Relaxed crystal structures

La2O2(TeO3) (P-1), relaxed in PBE:
{"group": "P-1", "cell": {"a": 4.582, "b": 8.715, "c": 7.284, "alpha": 106.88, "beta": 108.29, "gamma": 90.51}, "sites": [["La", "2i", 0.1665, 0.0986, 0.3452], ["La", "2i", 0.1546, 0.5737, 0.3405], ["Te", "2i", 0.4816, 0.2426, 0.9692], ["O", "2i", 0.776, 0.1249, 0.5217], ["O", "2i", 0.6978, 0.6256, 0.4643], ["O", "2i", 0.2208, 0.0857, 0.993], ["O", "2i", 0.2173, 0.407, 0.9978], ["O", "2i", 0.7749, 0.3034, 0.2306]]}

La2O2(TeO3) (Cc), relaxed in PBE:
{"group": "Cc", "cell": {"a": 16.128, "b": 4.232, "c": 8.166, "beta": 104.55}, "sites": [["La", "4a", 0.168, 0.4948, 0.084], ["La", "4a", 0.8229, 0.4797, 0.9104], ["Te", "4a", -0.0043, 0.9716, 0.2317], ["O", "4a", 0.2368, 0.0104, 0.1191], ["O", "4a", 0.2545, 0.5168, 0.3784], ["O", "4a", 0.0898, 0.2503, 0.3025], ["O", "4a", 0.9017, 0.2501, 0.2094], ["O", "4a", -0.0044, 0.7992, 0.4511]]}

La2O2(TeO3) (P-1), relaxed in PBE:
{"group": "P-1", "cell": {"a": 4.03, "b": 8.411, "c": 8.594, "alpha": 104.04, "beta": 95.99, "gamma": 89.88}, "sites": [["La", "2i", 0.2183, 0.1004, 0.3617], ["La", "2i", 0.2175, 0.5761, 0.342], ["Te", "2i", 0.4878, 0.2331, 0.9693], ["O", "2i", 0.7521, 0.1352, 0.524], ["O", "2i", 0.7539, 0.6195, 0.4996], ["O", "2i", 0.2918, 0.0323, 0.8385], ["O", "2i", 0.2968, 0.3773, 0.8464], ["O", "2i", 0.2436, 0.2817, 0.1515]]}

La2O2(TeO3) (P21), relaxed in PBE:
{"group": "P2_1", "cell": {"a": 8.503, "b": 3.993, "c": 8.592, "beta": 104.14}, "sites": [["La", "2a", 0.1033, 0.362, 0.3653], ["La", "2a", 0.5738, 0.3652, 0.3409], ["Te", "2a", 0.225, 0.5404, 0.9524], ["O", "2a", 0.1369, 0.8594, 0.5281], ["O", "2a", 0.6185, 0.8652, 0.4991], ["O", "2a", 0.032, 0.3274, 0.8357], ["O", "2a", 0.3759, 0.3511, 0.8465], ["O", "2a", 0.2801, 0.3215, 0.1537]]}

Y2O2(TeO3) (P21), relaxed in PBE:
{"group": "P2_1", "cell": {"a": 8.088, "b": 3.735, "c": 8.222, "beta": 104.39}, "sites": [["Y", "2a", 0.1068, 0.3602, 0.3742], ["Y", "2a", 0.5711, 0.362, 0.3455], ["Te", "2a", 0.2276, 0.5648, 0.9538], ["O", "2a", 0.1386, 0.8581, 0.5371], ["O", "2a", 0.6179, 0.8624, 0.4975], ["O", "2a", 0.0228, 0.3408, 0.8273], ["O", "2a", 0.387, 0.3572, 0.8448], ["O", "2a", 0.2828, 0.3262, 0.1638]]}

Y2O2(TeO3) (P-1), relaxed in PBE:
{"group": "P-1", "cell": {"a": 3.77, "b": 8.015, "c": 8.227, "alpha": 104.31, "beta": 95.12, "gamma": 89.96}, "sites": [["Y", "2i", 0.2236, 0.1043, 0.3713], ["Y", "2i", 0.2229, 0.5735, 0.3468], ["Te", "2i", 0.4966, 0.2348, 0.9681], ["O", "2i", 0.753, 0.1373, 0.5331], ["O", "2i", 0.7537, 0.6186, 0.4979], ["O", "2i", 0.2855, 0.0233, 0.8299], ["O", "2i", 0.2872, 0.3886, 0.8443], ["O", "2i", 0.2377, 0.2841, 0.1619]]}
